Relaxed structures from a DFT study of an O vacancy near the interface of Si2N2O on Si(001)

They can include metastable forms and reference structures, such as a clean host or a free molecule. Learned potentials proposed many of the starting structures, and made any amorphous part.

A periodic cell (H16N100O49Si322), relaxed in HSE06:
487
Lattice="11.5491 11.5491 0 -11.5491 11.5491 0 -0.0578 0.2343 28.0609" pbc="T T T"
O -4.22 7.499 0.089
O 7.352 7.54 0.1
N -0.194 0.25 0.163
N -0.225 11.781 0.183
N -7.917 14.93 0.224
N 3.505 14.874 0.372
Si -2.025 3.924 0.736
Si -5.02 11.504 0.691
Si 6.562 11.508 0.675
Si -6.24 15.173 0.704
Si -2.047 15.476 0.817
Si -5.682 7.64 0.851
Si 5.889 7.648 0.86
Si 1.367 7.768 0.918
Si -10.136 11.897 0.882
Si 1.381 11.878 0.901
Si 5.101 15.242 0.944
Si 1.366 19.309 0.914
Si -1.068 7.812 1.02
Si -1.854 11.66 0.991
Si 9.729 11.667 0.976
Si -1.062 19.359 1.022
Si 2.211 4.034 1.069
Si 2.079 15.564 1.148
Si -9.639 9.811 2.031
Si 1.901 9.809 2.047
Si -1.91 5.872 2.101
Si -5.593 9.646 2.095
Si 5.965 9.661 2.095
Si -5.707 13.372 2.12
Si 5.832 13.362 2.126
Si -5.869 17.2 2.07
Si -1.893 17.435 2.139
Si 5.591 17.265 2.187
Si -1.992 2.073 2.255
Si 1.958 5.964 2.338
Si -1.789 9.687 2.262
Si -2.001 13.604 2.293
Si -1.777 21.243 2.252
Si 1.74 2.116 2.372
Si 1.688 13.628 2.422
Si 1.936 17.526 2.371
Si -7.645 9.754 3.379
Si 3.909 9.76 3.376
Si -3.887 17.362 3.447
Si -3.898 5.817 3.45
Si -7.705 13.466 3.478
Si 3.822 13.458 3.493
Si -0.039 5.767 3.588
Si 3.902 5.884 3.605
Si -3.765 9.618 3.567
Si 7.795 9.625 3.563
Si 0.1 9.751 3.621
Si -3.908 13.536 3.613
Si 7.652 13.546 3.596
Si -0.042 17.331 3.628
Si 0.11 21.305 3.612
Si -0.132 2.068 3.711
Si 3.839 17.477 3.696
Si -0.163 13.586 3.766
Si -3.864 3.943 4.901
Si -3.857 7.706 4.913
Si 0.007 7.759 4.905
Si -7.674 7.897 4.918
Si 3.908 7.859 4.862
Si -7.704 11.593 4.879
Si -3.843 11.574 4.919
Si 3.841 11.588 4.892
Si 7.713 11.586 4.908
Si -7.686 15.427 4.851
Si 3.847 15.427 4.871
Si -3.862 15.49 4.905
Si -3.857 19.258 4.906
Si 0.005 19.327 4.925
Si -0.007 0.096 4.991
Si -0.047 3.951 5.047
Si -0.02 11.619 5.027
Si -0.052 15.495 5.066
Si 1.96 7.767 6.238
Si -1.988 3.938 6.331
Si 1.957 3.897 6.259
Si -1.927 7.746 6.287
Si -5.77 7.803 6.301
Si 5.781 7.801 6.289
Si -9.605 11.625 6.29
Si -5.784 11.608 6.259
Si -1.96 11.592 6.338
Si 1.942 11.615 6.304
Si 5.772 11.612 6.255
Si 9.603 11.606 6.317
Si 1.948 15.441 6.28
Si -5.791 15.487 6.25
Si -1.993 15.488 6.343
Si 5.756 15.485 6.251
Si -1.933 19.301 6.291
Si 1.939 19.339 6.28
Si 1.956 5.825 7.603
Si 5.747 5.844 7.634
Si 1.924 9.68 7.639
Si -9.61 13.55 7.645
Si -5.778 13.558 7.61
Si 5.772 13.558 7.611
Si 1.95 17.377 7.616
Si 5.745 17.391 7.638
Si -1.949 5.841 7.685
Si -9.637 9.705 7.656
Si -5.778 9.722 7.666
Si -1.958 9.669 7.681
Si 5.772 9.722 7.657
Si 9.592 9.684 7.671
Si -1.958 13.543 7.668
Si 1.936 13.542 7.658
Si 9.595 13.547 7.661
Si -1.952 17.395 7.69
Si -0.005 2.003 8.989
Si -3.888 5.834 9.024
Si 0.024 5.8 8.974
Si 3.834 5.82 9.01
Si -7.71 9.718 9.022
Si 0 9.681 9.006
Si 3.842 9.713 9.016
Si 7.672 9.723 9.043
Si -0.009 13.548 8.996
Si -7.692 13.573 8.993
Si -3.883 13.554 9.014
Si 3.859 13.572 8.996
Si 7.67 13.556 9.01
Si -3.89 17.385 9.026
Si 0.02 17.35 8.982
Si 3.833 17.368 9.016
Si -0.009 21.242 9.015
Si -3.879 9.718 9.051
Si 0.015 7.719 10.317
Si 3.834 7.755 10.329
Si 0.013 19.274 10.318
Si 3.832 19.306 10.332
Si -0.01 0.096 10.358
Si 0.003 3.9 10.393
Si -3.896 7.763 10.357
Si 7.655 7.769 10.353
Si -0.006 11.635 10.355
Si -7.705 11.677 10.367
Si -3.881 11.665 10.405
Si 3.845 11.673 10.364
Si 7.668 11.667 10.403
Si 0.001 15.447 10.397
Si -7.725 15.456 10.414
Si -3.881 15.452 10.411
Si 3.824 15.454 10.417
Si 7.67 15.452 10.411
Si -1.926 7.726 11.632
Si -1.927 19.279 11.633
Si -5.822 7.728 11.706
Si 5.729 7.73 11.702
Si 1.925 7.759 11.69
Si -9.632 11.713 11.72
Si -1.926 11.65 11.72
Si 1.919 11.71 11.719
Si 9.621 11.655 11.723
Si 1.923 19.309 11.692
Si -1.929 3.893 11.759
Si 1.9 3.899 11.812
Si -5.814 11.677 11.771
Si 5.735 11.677 11.769
Si -5.81 15.433 11.789
Si -1.932 15.442 11.761
Si 1.899 15.447 11.814
Si 5.741 15.432 11.79
Si -1.918 9.653 12.944
Si -1.919 21.205 12.945
Si -9.642 9.742 12.952
Si -5.851 9.677 12.987
Si 1.91 9.74 12.952
Si 5.698 9.678 12.986
Si -1.969 5.859 13.057
Si 1.924 5.873 13.112
Si -5.799 17.37 13.109
Si -1.97 17.41 13.056
Si 1.924 17.422 13.113
Si 5.749 17.368 13.112
Si -1.89 1.982 13.175
Si -1.889 13.527 13.172
Si -9.659 13.545 13.26
Si 1.891 13.543 13.259
Si -5.827 13.56 13.251
Si 5.724 13.56 13.251
Si -3.877 9.541 14.201
Si 7.67 9.544 14.201
Si -7.776 9.697 14.337
Si 3.775 9.696 14.338
Si 0.003 9.827 14.277
Si 0.002 21.375 14.28
Si -0.053 5.995 14.389
Si -0.053 17.542 14.388
Si -3.872 5.778 14.463
Si 3.854 5.806 14.503
Si -3.815 13.488 14.52
Si 7.734 13.49 14.524
Si -3.872 17.33 14.461
Si 3.852 17.352 14.506
Si -0.032 2.041 14.69
Si -7.759 13.532 14.705
Si 3.791 13.531 14.703
Si -0.032 13.588 14.687
Si -3.892 11.366 15.588
Si 7.656 11.366 15.59
Si -3.95 7.751 15.729
Si 3.774 7.804 15.723
Si -0.023 8.002 15.667
Si -3.953 19.301 15.727
Si 3.77 19.354 15.721
Si -0.026 19.548 15.669
Si -0.002 15.739 15.847
Si -3.739 3.893 15.9
Si -0.002 4.194 15.85
Si -7.757 11.436 15.91
Si 3.795 11.438 15.909
Si -0.109 11.493 15.941
Si -3.739 15.441 15.892
Si -0.113 23.042 15.943
Si 3.804 4.007 16.076
Si 3.804 15.55 16.077
Si -1.998 8.229 16.909
Si -5.706 10.684 16.89
Si 5.843 10.684 16.893
Si -2.003 19.777 16.908
Si 1.849 7.87 17.085
Si -5.9 8.17 17.056
Si 5.651 8.172 17.062
Si 1.846 19.412 17.087
Si -2.186 11.121 17.159
Si 9.36 11.121 17.163
Si -5.66 15.219 17.222
Si 5.888 15.211 17.227
Si -1.824 4.433 17.313
Si 1.798 4.647 17.325
Si -9.726 11.098 17.265
Si 1.828 11.104 17.265
Si -1.827 15.978 17.305
Si 1.796 16.185 17.325
N 1.681 6.307 18.028
N 1.906 9.447 17.986
N -2.454 9.596 18.044
N 9.094 9.594 18.048
O -2.266 12.552 18.001
O 9.274 12.552 18.003
N 1.682 17.845 18.026
N 1.894 20.99 17.989
H -1.501 3.362 18.277
N -5.472 13.742 18.253
N 6.073 13.735 18.261
H -1.503 14.909 18.269
O -6.232 7.25 18.417
O 5.328 7.261 18.431
O 1.502 3.496 18.478
Si -1.782 6.595 18.466
O 1.496 15.041 18.483
Si -1.791 18.136 18.457
N -9.618 12.202 18.611
N 1.937 12.204 18.613
N -5.249 16.239 18.62
N 6.292 16.231 18.625
Si -5.399 12.044 18.719
Si 6.149 12.038 18.727
N -3.29 7.168 19.093
N -3.295 18.712 19.095
Si 1.727 2.205 19.419
Si 5.497 5.973 19.427
Si 1.726 13.753 19.428
Si 5.488 17.517 19.421
Si -3.252 8.862 19.475
Si 8.3 8.857 19.48
Si -2.708 13.004 19.481
Si 8.837 13.004 19.484
Si -4.915 14.808 19.496
Si 6.626 14.802 19.506
N -0.531 7.057 19.645
N -6.695 11.211 19.595
N 4.855 11.205 19.606
N -0.535 18.589 19.632
Si 1.111 6.564 19.681
Si 1.661 9.456 19.692
Si -8.236 11.887 19.711
Si 3.315 11.888 19.718
Si 1.108 18.096 19.678
Si 1.658 20.994 19.696
H -3.653 6.688 19.909
O -4.739 9.39 19.931
N -4.061 12.029 19.871
N 7.487 12.025 19.877
H -3.647 18.234 19.918
N 4.097 5.13 19.985
O 6.821 9.389 19.955
O 0.086 9.659 20.037
N -8.183 13.594 19.97
N 3.365 13.594 19.979
N -3.312 14.564 19.951
N 8.23 14.561 19.96
N 4.097 16.673 20.001
O 0.089 21.188 20.07
N 2.11 7.912 20.343
N 2.105 19.444 20.336
O -1.438 12.717 20.443
O 10.113 12.718 20.438
N -9.014 10.617 20.615
N 2.529 10.624 20.62
Si -0.707 8.412 20.723
Si -6.043 10.014 20.747
Si -7.439 14.964 20.653
Si 4.107 14.959 20.672
Si -0.71 19.927 20.727
N 1.334 5.318 20.777
O -5.298 6.476 20.824
Si 5.51 10.01 20.761
O -5.847 14.672 20.832
O 5.699 14.664 20.846
N 1.329 16.856 20.785
N 0.796 2.497 20.924
N -2.323 8.817 20.938
N 0.796 14.039 20.938
O -5.306 18.005 20.851
N -2.32 20.35 20.94
Si 2.992 5.476 21.232
Si 2.985 17.017 21.242
N -6.831 8.596 21.441
N 4.741 8.586 21.459
Si -0.713 2.071 21.578
Si -4.069 11.894 21.587
Si 7.484 11.883 21.593
Si -0.716 13.616 21.587
Si -3.124 14.818 21.663
Si 8.423 14.809 21.673
O -1.517 3.495 21.773
Si 1.33 3.906 21.779
Si 3.082 8.137 21.809
O -1.515 15.044 21.776
Si 1.323 15.449 21.799
Si 3.067 19.671 21.804
N 3.047 3.882 21.865
N 3.041 15.426 21.884
N -5.535 11.141 21.983
N 6.017 11.136 21.997
H -3.865 4.431 22.121
Si -5.653 7.45 22.105
Si 5.905 7.424 22.146
H -3.862 15.997 22.094
O -0.047 8.2 22.195
O -0.068 19.653 22.195
Si -9.136 10.761 22.29
Si 2.413 10.779 22.295
N 8.694 10.972 22.348
N -2.861 10.99 22.353
N 3.065 6.583 22.505
Si -2.876 9.305 22.482
Si 8.68 9.286 22.486
N -3.526 13.331 22.476
N 8.034 13.316 22.479
N 3.061 18.125 22.512
N -4.386 8.471 22.739
N 7.211 8.389 22.786
O -10.476 11.439 22.822
O 1.068 11.439 22.843
O -7.942 11.67 22.798
O 3.604 11.717 22.764
N -9.013 9.231 22.98
N 2.574 9.254 22.991
N -0.802 1.425 23.196
Si -6.413 11.866 23.232
Si 5.129 11.878 23.234
N -0.815 12.976 23.208
N -6.398 13.581 23.35
H -5.52 14.078 23.335
N 0.783 4.271 23.425
Si -2.432 12.286 23.41
Si 9.137 12.271 23.397
N 5.142 13.591 23.39
H 6.014 14.097 23.425
N 0.766 15.812 23.448
N -6.174 6.386 23.47
N 5.362 6.385 23.532
H -4.756 8.785 23.635
H 6.917 8.593 23.74
Si -0.469 8.093 23.756
Si -0.502 19.565 23.753
Si 0.809 1.097 23.866
O -3.608 6.057 23.873
N -1.832 9.151 23.922
Si 0.789 12.644 23.893
N -9.362 13.691 23.921
N -1.815 20.68 23.914
Si 3.748 5.979 23.993
N -1.028 6.517 23.959
N 2.167 13.691 23.974
O -3.736 17.349 24.024
Si 3.765 17.52 23.991
N -1.123 18.007 23.971
Si -7.691 14.164 24.259
Si 3.84 14.157 24.306
N 3.471 4.32 24.422
Si -0.239 5.117 24.427
N 3.466 15.868 24.45
Si -0.292 16.622 24.448
Si 1.873 3.683 24.649
Si -5.027 5.984 24.621
Si 2.181 9.364 24.648
Si 2.123 20.865 24.633
Si 1.857 15.247 24.696
Si -2.349 5.955 24.839
N -6.09 11.38 24.829
N 5.435 11.376 24.827
Si -5.133 17.546 24.788
N 0.838 19.692 24.835
N 0.861 8.229 24.854
H -9.923 10.625 24.931
H 1.76 10.704 24.94
N -3.034 11.616 24.922
N 8.555 11.598 24.909
Si -2.413 17.432 24.892
N -1.676 4.374 25.036
H -6.259 10.435 25.143
H 5.292 10.425 25.132
N -1.711 15.875 25.098
Si -2.363 10.071 25.285
Si 9.255 10.074 25.275
O 6.55 16.05 25.269
N 3.19 6.801 25.41
O -10.965 12.3 25.435
O 0.519 12.271 25.45
N 3.193 18.336 25.406
O 6.446 7.335 25.723
O -8.165 9.304 25.73
O 3.434 9.312 25.748
O -5.319 16.241 25.737
O -5.122 7.151 25.758
N 0.685 5.529 25.866
Si 1.498 6.996 25.877
N -7.423 13.629 25.918
N 0.666 17.035 25.869
Si 1.498 18.493 25.876
N 4.12 13.629 25.972
O -3.49 9.22 26.104
Si 5.431 12.55 26.072
Si -6.117 12.557 26.071
N 6.881 13.527 26.149
O -2.651 6.712 26.245
O 8.163 9.26 26.162
N -4.697 13.574 26.18
N 1.626 3.23 26.309
O -1.168 10.513 26.302
N 9.814 13.314 26.338
O -2.683 18.247 26.268
O -1.078 22.071 26.26
Si -3.317 12.567 26.397
Si 8.278 12.555 26.374
N -1.784 13.313 26.395
N 1.618 14.772 26.361
Si -1.766 3.458 26.467
Si 11.006 12.06 26.537
Si -1.864 14.998 26.54
Si -3.864 7.735 26.597
Si -0.599 12.046 26.563
Si 6.897 15.188 26.623
Si -3.83 19.342 26.616
Si 3.515 19.505 26.644
Si 3.531 7.96 26.654
Si -4.838 15.173 26.922
Si -8.591 13.994 27.097
Si 0.828 4.416 27.247
Si 2.938 13.976 27.157
Si 0.77 15.943 27.278
N -3.155 3.9 27.387
N 1.972 7.683 27.394
N 1.963 19.199 27.39
O -6.111 11.708 27.473
O 5.469 11.69 27.465
N -3.241 15.458 27.51
O 5.803 15.769 27.616
N -0.732 4.007 27.714
O -6.865 8.039 27.724
O 4.691 8.01 27.743
H -1.53 8.172 27.668
N -0.797 15.56 27.746
H -1.523 19.698 27.669
O -9.116 12.591 27.78
O 2.407 12.557 27.802
N -3.424 11.853 28.025
N 8.163 11.863 28.008
